Relaxed point defects in K5CuSb2 (R-3m)

Each is one defect in a periodic cell, named by the atoms that it adds and removes. Nearby atoms may have rearranged, and its site needn't be the most stable one. Unless it was free, the lattice is the bulk crystal's, which may come from another functional.

One interstitial H atom (Cu6HK30Sb12, charge -1), loosely relaxed in r2SCAN+rVV10:
49
Lattice="-11.7843 0 0 -5.8922 -6.8037 -9.2929 -2.9461 -8.5046 9.2929" pbc="T T T"
K -5.856 -6.778 -9.074
Sb -8.824 -8.475 -7.173
Sb -14.775 -8.435 -7.057
K -11.765 -6.809 -5.506
K -5.919 -6.779 -5.387
Cu -8.87 -8.538 -4.715
Cu -14.755 -8.469 -4.589
Cu -11.745 -3.417 -4.616
K -11.802 -10.292 -3.875
K -14.713 -5.061 -3.852
K -17.699 -10.242 -3.847
K -8.849 -5.078 -3.832
Sb -8.891 -8.514 -2.252
Sb -5.875 -3.338 -2.237
Sb -14.805 -8.459 -2.124
Sb -11.754 -3.463 -2.139
K -5.971 -6.744 -1.454
K -8.899 -11.923 -1.416
K -14.759 -11.844 -1.378
K -11.819 -6.836 -1.376
K -2.896 -1.658 -1.434
K -8.808 -1.701 -1.326
K -11.976 -10.131 0.012
K -5.921 -10.086 -0.037
K -8.915 -5.132 0.038
K -3.052 -5.136 -0.026
K -11.769 -13.572 1.287
K -8.916 -8.546 1.324
K -5.928 -3.29 1.332
K -17.626 -13.544 1.4
K -11.806 -3.432 1.415
K -14.936 -8.389 1.732
Sb -6.193 -6.619 1.991
Sb -8.818 -11.907 2.14
Sb -14.679 -11.904 2.203
Sb -11.788 -6.809 2.201
K -11.782 -10.169 3.823
K -5.76 -10.067 3.81
K -3.005 -5.278 3.812
K -8.771 -5.129 3.847
H -4.106 -7.856 4.061
Cu -5.504 -7.029 4.46
Cu -8.808 -11.862 4.596
Cu -11.757 -6.815 4.676
K -8.758 -8.442 5.363
K -14.544 -8.603 5.964
Sb -5.965 -6.769 7.011
Sb -11.744 -6.781 7.155
K -8.775 -8.418 9.173
